Relaxed structures from a DFT study of CH3C(O)CCHC(CCH)CH(C)CH2 adsorbed on Ru(10-15)

They can include metastable forms and reference structures, such as a clean host or a free molecule. Learned potentials proposed many of the starting structures, and made any amorphous part.

A slab (C10H8ORu100), relaxed in rev-vdW-DF2 with the first 50 atoms held:
119
Lattice="14.2115 0 0 -6.4626 11.9131 0 0 0 25" pbc="T T F"
Ru 7.378 0.919 6
Ru 6.086 3.301 6
Ru 4.793 5.684 6
Ru 3.501 8.067 6
Ru 2.208 10.449 6
Ru 0.273 0.148 6.134
Ru -1.02 2.53 6.134
Ru -2.312 4.913 6.134
Ru -3.605 7.296 6.134
Ru -4.897 9.678 6.134
Ru 4.793 1.058 6.803
Ru 3.501 3.441 6.803
Ru 2.208 5.824 6.803
Ru 0.916 8.206 6.803
Ru -0.377 10.589 6.803
Ru 11.899 0.287 6.937
Ru 10.607 2.67 6.937
Ru 9.314 5.053 6.937
Ru 8.022 7.435 6.937
Ru 6.729 9.818 6.937
Ru 2.208 1.198 7.607
Ru 0.916 3.581 7.607
Ru -0.377 5.963 7.607
Ru -1.669 8.346 7.607
Ru -2.962 10.729 7.607
Ru 9.314 0.427 7.741
Ru 8.022 2.81 7.741
Ru 6.729 5.192 7.741
Ru 5.437 7.575 7.741
Ru 4.144 9.957 7.741
Ru -0.377 1.338 8.411
Ru -1.669 3.72 8.411
Ru -2.962 6.103 8.411
Ru -4.254 8.485 8.411
Ru -5.547 10.868 8.411
Ru 6.729 0.567 8.544
Ru 5.437 2.949 8.544
Ru 4.144 5.332 8.544
Ru 2.852 7.714 8.544
Ru 1.559 10.097 8.544
Ru 11.25 1.477 9.214
Ru 9.957 3.86 9.214
Ru 8.665 6.242 9.214
Ru 7.372 8.625 9.214
Ru 6.08 11.008 9.214
Ru 4.144 0.706 9.348
Ru 2.852 3.089 9.348
Ru 1.559 5.471 9.348
Ru 0.267 7.854 9.348
Ru -1.026 10.237 9.348
Ru 8.668 1.617 10.025
Ru 7.375 4.006 10.015
Ru 4.809 8.768 10.031
Ru 3.508 11.147 10.011
Ru 1.569 0.856 10.117
Ru 0.272 3.229 10.112
Ru -1.018 5.608 10.107
Ru 6.105 6.383 10.06
Ru -2.306 7.999 10.121
Ru -3.605 10.373 10.123
Ru 6.085 1.728 10.779
Ru 4.784 4.136 10.77
Ru 3.472 6.52 10.789
Ru 2.204 8.912 10.801
Ru 0.911 11.279 10.796
Ru 13.164 0.98 10.936
Ru 9.3 8.124 10.945
Ru 8.01 10.525 10.931
Ru 11.872 3.374 10.955
Ru 10.607 5.77 10.957
Ru 3.477 1.875 11.616
Ru 2.148 4.27 11.62
Ru 0.9 6.647 11.637
Ru -0.398 9.043 11.637
Ru -1.696 11.398 11.636
Ru 10.584 1.109 11.735
Ru 9.341 3.446 11.776
Ru 6.673 8.281 11.818
Ru 5.4 10.665 11.751
Ru 7.977 5.894 11.954
Ru 0.859 2.023 12.333
Ru -0.414 4.402 12.339
Ru -1.621 6.804 12.318
Ru -4.28 11.596 12.339
Ru -2.951 9.158 12.359
Ru 7.942 1.185 12.495
Ru 5.333 5.983 12.528
Ru 4.063 8.383 12.48
Ru 2.809 10.768 12.476
Ru 6.622 3.527 12.615
Ru 8.781 9.428 13.046
Ru 12.585 2.205 13.095
Ru 11.37 4.649 13.118
Ru 7.407 11.757 13.081
Ru 2.832 6.203 13.239
Ru 10.057 6.97 13.169
Ru 1.591 8.575 13.232
Ru 0.319 10.919 13.238
Ru 5.409 1.344 13.297
Ru 4.08 3.769 13.253
C 8.367 4.189 13.294
C 8.054 7.158 13.896
C 7.276 8.353 13.859
C 5.859 4.177 14.439
C 7.558 5.926 14.378
C 8.583 4.832 14.625
C 6.127 5.616 14.559
H 6.588 8.616 14.673
C 9.976 5.45 14.754
H 10.719 4.594 14.984
O 5.276 1.977 15.181
C 5.137 3.306 15.3
H 5.589 6.23 15.299
H 8.303 4.169 15.466
H 10.086 6.086 15.65
C 4.425 3.75 16.547
H 3.454 3.24 16.63
H 4.263 4.835 16.557
H 5.023 3.471 17.431

A slab (C10H8ORu100), relaxed in rev-vdW-DF2 with the first 50 atoms held:
119
Lattice="14.2115 0 0 -6.4626 11.9131 0 0 0 25" pbc="T T F"
Ru 7.378 0.919 6
Ru 6.086 3.301 6
Ru 4.793 5.684 6
Ru 3.501 8.067 6
Ru 2.208 10.449 6
Ru 0.273 0.148 6.134
Ru -1.02 2.53 6.134
Ru -2.312 4.913 6.134
Ru -3.605 7.296 6.134
Ru -4.897 9.678 6.134
Ru 4.793 1.058 6.803
Ru 3.501 3.441 6.803
Ru 2.208 5.824 6.803
Ru 0.916 8.206 6.803
Ru -0.377 10.589 6.803
Ru 11.899 0.287 6.937
Ru 10.607 2.67 6.937
Ru 9.314 5.053 6.937
Ru 8.022 7.435 6.937
Ru 6.729 9.818 6.937
Ru 2.208 1.198 7.607
Ru 0.916 3.581 7.607
Ru -0.377 5.963 7.607
Ru -1.669 8.346 7.607
Ru -2.962 10.729 7.607
Ru 9.314 0.427 7.741
Ru 8.022 2.81 7.741
Ru 6.729 5.192 7.741
Ru 5.437 7.575 7.741
Ru 4.144 9.957 7.741
Ru -0.377 1.338 8.411
Ru -1.669 3.72 8.411
Ru -2.962 6.103 8.411
Ru -4.254 8.485 8.411
Ru -5.547 10.868 8.411
Ru 6.729 0.567 8.544
Ru 5.437 2.949 8.544
Ru 4.144 5.332 8.544
Ru 2.852 7.714 8.544
Ru 1.559 10.097 8.544
Ru 11.25 1.477 9.214
Ru 9.957 3.86 9.214
Ru 8.665 6.242 9.214
Ru 7.372 8.625 9.214
Ru 6.08 11.008 9.214
Ru 4.144 0.706 9.348
Ru 2.852 3.089 9.348
Ru 1.559 5.471 9.348
Ru 0.267 7.854 9.348
Ru -1.026 10.237 9.348
Ru 8.67 1.631 10.029
Ru 7.365 3.992 10.001
Ru 6.072 6.383 10.02
Ru 4.797 8.769 10.018
Ru 3.505 11.15 10.013
Ru 1.561 0.855 10.111
Ru 0.279 3.23 10.11
Ru -1.014 5.611 10.112
Ru -2.305 8.007 10.118
Ru -3.6 10.39 10.123
Ru 6.085 1.749 10.796
Ru 4.763 4.145 10.79
Ru 3.485 6.531 10.791
Ru 2.204 8.916 10.8
Ru 0.91 11.279 10.782
Ru 13.174 0.98 10.949
Ru 10.594 5.76 10.934
Ru 9.317 8.107 10.938
Ru 8.018 10.5 10.938
Ru 11.892 3.349 10.963
Ru 3.456 1.889 11.644
Ru 2.182 4.27 11.636
Ru 0.89 6.657 11.649
Ru -0.399 9.058 11.646
Ru -1.695 11.406 11.645
Ru 10.62 1.111 11.724
Ru 8.015 5.915 11.726
Ru 5.427 10.646 11.739
Ru 9.359 3.497 11.807
Ru 6.716 8.257 11.788
Ru 0.865 2.013 12.342
Ru -0.359 4.391 12.334
Ru -1.646 6.848 12.319
Ru -3.004 9.173 12.343
Ru -4.259 11.606 12.319
Ru 7.971 1.28 12.537
Ru 5.358 5.987 12.533
Ru 4.066 8.405 12.478
Ru 2.808 10.785 12.471
Ru 6.578 3.592 12.563
Ru 11.459 4.676 13.084
Ru 8.682 9.361 13.113
Ru 7.459 11.687 13.092
Ru 5.42 1.392 13.236
Ru 12.58 2.237 13.182
Ru 4.127 3.781 13.248
Ru 2.849 6.205 13.237
Ru 10.008 6.907 13.173
Ru 1.6 8.589 13.234
Ru 0.32 10.975 13.229
C 7.918 7.485 13.376
C 8.253 4.443 13.46
C 8.352 3.032 13.704
C 8.598 5.517 14.412
C 6.082 6.215 14.565
C 7.556 6.641 14.591
H 8.637 2.697 14.711
C 10.749 4.342 14.876
H 5.475 7.029 14.995
O 11.952 2.327 15.072
C 9.825 5.434 15.121
H 5.916 5.308 15.173
H 7.79 7.182 15.53
C 11.161 3.239 15.604
H 10.004 6.15 15.935
C 10.739 2.96 17.017
H 10.237 1.981 17.07
H 10.059 3.735 17.393
H 11.622 2.908 17.672
